Relaxed crystal structures

LuScTe2 (P-3m1), relaxed in r2SCAN+rVV10:
{"group": "P-3m1", "cell": {"a": 4.158, "c": 7.029}, "sites": [["Sc", "1a", 0, 0, 0], ["Lu", "1b", 0, 0, 0.5], ["Te", "2d", "1/3", "2/3", 0.2435]]}

Sc2SnTe (R-3m), relaxed in r2SCAN+rVV10:
{"group": "R-3m", "cell": {"a": 4.139, "c": 20.587}, "sites": [["Sn", "3a", 0, 0, 0], ["Te", "3b", 0, 0, 0.5], ["Sc", "6c", 0, 0, 0.2544]]}

Sc3GeTe2 (Immm), relaxed in r2SCAN+rVV10:
{"group": "Immm", "cell": {"a": 4.042, "b": 12.356, "c": 5.715}, "sites": [["Ge", "2a", 0, 0, 0], ["Te", "4g", 0, 0.3266, 0], ["Sc", "2c", 0.5, 0.5, 0], ["Sc", "4h", 0, 0.3565, 0.5]]}

ScZrGeTe (R3m), relaxed in r2SCAN:
{"group": "R3m", "cell": {"a": 3.973, "c": 20.283}, "sites": [["Ge", "3a", 0, 0, 0], ["Te", "3a", 0, 0, 0.5003], ["Sc", "3a", 0, 0, 0.2636], ["Zr", "3a", 0, 0, 0.738]]}

Sc2SbTe (P4/mmm), relaxed in r2SCAN+rVV10:
{"group": "P4/mmm", "cell": {"a": 4.141, "c": 5.853}, "sites": [["Sb", "1a", 0, 0, 0], ["Sc", "1c", 0.5, 0.5, 0], ["Sc", "1b", 0, 0, 0.5], ["Te", "1d", 0.5, 0.5, 0.5]]}

Sc2SnTe (P63/mmc), relaxed in r2SCAN+rVV10:
{"group": "P6_3/mmc", "cell": {"a": 4.138, "c": 13.772}, "sites": [["Sc", "4f", "1/3", "2/3", 0.6171], ["Sn", "2a", 0, 0, 0], ["Te", "2c", "1/3", "2/3", 0.25]]}
